Relaxed structures: Fm-3m CeO2(110) on Fm-3m PrN(100)

2 cells of CeO2(110) on 3 of PrN(100), with [1-10] along [011]; the film is strained by +1.8% and −4.0% in the plane and +2.1% along its normal. The learned potential PET-MAD placed the film on the substrate, for up to three pairs of terminations. DFT then relaxed up to 6 Å on each side of the interface, with the rest of the substrate held and the rest of the film rigid, and the same atoms of each slab alone.

The interface (20 Ce, 27 N, 40 O and 27 Pr atoms), relaxed in r2SCAN+rVV10:
114
Lattice="3.6786 0 0 0 11.0358 0 0 0 56" pbc="T T F"
Pr 0.002 0.002 7.532
Pr 0.002 3.68 7.532
Pr 0.002 7.359 7.532
N 1.835 1.831 7.641
N 1.835 5.51 7.641
N 1.835 9.188 7.641
N 3.676 0.002 10.007
N 3.676 3.681 10.007
N 3.676 7.36 10.007
Pr 1.841 1.839 10.098
Pr 1.841 5.518 10.098
Pr 1.841 9.196 10.098
Pr 0 0 12.73
N 1.839 1.839 12.73
Pr 0 3.679 12.73
N 1.839 5.518 12.73
Pr 0 7.357 12.73
N 1.839 9.197 12.73
N 0 0 15.332
Pr 1.839 1.839 15.332
N 0 3.679 15.332
Pr 1.839 5.518 15.332
N 0 7.357 15.332
Pr 1.839 9.197 15.332
Pr 0 0 17.933
N 1.839 1.839 17.933
Pr 0 3.679 17.933
N 1.839 5.518 17.933
Pr 0 7.357 17.933
N 1.839 9.197 17.933
N 0 0 20.534
Pr 1.839 1.839 20.534
N 0 3.679 20.534
Pr 1.839 5.518 20.534
N 0 7.357 20.534
Pr 1.839 9.197 20.534
Pr 0 0 23.135
N 1.839 1.839 23.135
Pr 0 3.679 23.135
N 1.839 5.518 23.135
Pr 0 7.357 23.135
N 1.839 9.197 23.135
Pr 1.839 9.198 25.639
N 0 0.04 25.723
N 0 7.324 25.721
Pr 1.839 1.886 25.82
N 0 3.68 25.77
Pr 1.839 5.471 25.817
N 1.839 9.198 28.027
Pr 0 7.489 28.231
Pr 0 10.902 28.239
N 1.839 1.744 28.527
N 1.839 5.621 28.516
Pr 0 3.688 28.807
O 0 7.684 30.717
O 0 10.741 30.718
O 0 2.411 30.891
O 0 4.983 30.888
Ce 1.839 1.073 30.956
Ce 1.839 6.321 30.959
Ce 3.678 9.216 32.647
O 1.839 7.843 32.75
O 1.839 10.588 32.752
O 1.839 2.316 32.87
Ce 3.678 3.698 32.871
O 1.839 5.082 32.869
O 0 7.858 34.734
O 0 10.578 34.735
Ce 1.839 0.91 34.785
O 0 2.316 34.789
O 0 5.085 34.789
Ce 1.839 6.49 34.785
O 1.839 2.313 36.72
Ce 0 3.702 36.72
O 1.839 5.09 36.721
O 1.839 7.831 36.72
Ce 0 9.22 36.72
O 1.839 10.608 36.721
Ce 1.839 0.943 38.678
O 0 2.331 38.678
O 0 5.072 38.677
Ce 1.839 6.461 38.678
O 0 7.849 38.678
O 0 10.59 38.677
O 1.839 2.313 40.635
Ce 0 3.702 40.636
O 1.839 5.09 40.636
O 1.839 7.831 40.635
Ce 0 9.22 40.636
O 1.839 10.608 40.636
Ce 1.839 0.943 42.593
O 0 2.331 42.594
O 0 5.072 42.593
Ce 1.839 6.461 42.593
O 0 7.849 42.594
O 0 10.59 42.593
O 1.838 2.311 44.545
Ce 0 3.701 44.497
O 1.838 5.087 44.545
O 1.838 7.829 44.545
Ce 0 9.219 44.497
O 1.838 10.605 44.545
O 0 2.332 46.489
O 3.678 5.065 46.49
O 0 7.85 46.489
O 3.678 10.583 46.49
Ce 1.839 0.94 46.59
Ce 1.839 6.458 46.59
Ce 0.004 3.696 48.284
Ce 0.004 9.213 48.284
O 1.841 2.378 48.426
O 1.836 5.003 48.425
O 1.841 7.896 48.426
O 1.836 10.521 48.425

The strained slab of Fm-3m CeO2(110) alone (20 Ce and 40 O atoms), relaxed in r2SCAN+rVV10:
60
Lattice="3.6786 0 0 0 11.0358 0 0 0 30.72" pbc="T T F"
O 3.677 2.25 6.579
O 3.678 5.142 6.58
O 3.677 7.768 6.579
O 3.678 10.66 6.58
Ce 1.84 0.938 6.727
Ce 1.84 6.456 6.727
Ce 3.678 3.699 8.427
Ce 3.678 9.217 8.427
O 1.839 2.307 8.519
O 1.839 5.092 8.521
O 1.839 7.825 8.519
O 1.839 10.61 8.521
Ce 1.838 0.941 10.498
O 3.677 2.328 10.469
O 3.678 5.072 10.469
Ce 1.838 6.459 10.498
O 3.677 7.846 10.469
O 3.678 10.589 10.469
O 1.838 2.313 12.423
Ce 3.678 3.701 12.423
O 1.838 5.09 12.424
O 1.838 7.831 12.423
Ce 3.678 9.219 12.423
O 1.838 10.608 12.424
Ce 1.838 0.942 14.381
O 3.678 2.331 14.382
O 3.678 5.072 14.38
Ce 1.838 6.46 14.381
O 3.678 7.849 14.382
O 3.678 10.59 14.38
O 1.838 2.313 16.338
Ce 3.678 3.701 16.339
O 1.838 5.09 16.339
O 1.838 7.831 16.338
Ce 3.678 9.219 16.339
O 1.838 10.608 16.339
Ce 1.838 0.942 18.297
O 3.678 2.331 18.297
O 3.678 5.072 18.296
Ce 1.838 6.46 18.297
O 3.678 7.849 18.297
O 3.678 10.59 18.296
O 1.837 2.311 20.248
Ce 3.678 3.7 20.2
O 1.837 5.086 20.248
O 1.837 7.828 20.248
Ce 3.678 9.218 20.2
O 1.837 10.604 20.248
O 3.678 2.332 22.192
O 3.677 5.065 22.194
O 3.678 7.85 22.192
O 3.677 10.583 22.194
Ce 1.838 0.939 22.294
Ce 1.838 6.457 22.294
Ce 0.003 3.695 23.987
Ce 0.003 9.213 23.987
O 1.841 2.378 24.13
O 1.835 5.003 24.128
O 1.841 7.896 24.13
O 1.835 10.521 24.128
